Relaxed crystal structures

Zr3N4 (Pnma), relaxed in r2SCANh:
{"group": "Pnma", "cell": {"a": 9.773, "b": 3.277, "c": 10.799}, "sites": [["Zr", "4c", 0.0689, 0.25, 0.125], ["Zr", "4c", 0.107, 0.25, 0.5935], ["Zr", "4c", 0.231, 0.25, 0.8529], ["N", "4c", 0.006, 0.25, 0.7746], ["N", "4c", 0.2623, 0.25, 0.2152], ["N", "4c", 0.3567, 0.25, 0.4818], ["N", "4c", 0.397, 0.25, 0.9724]]}
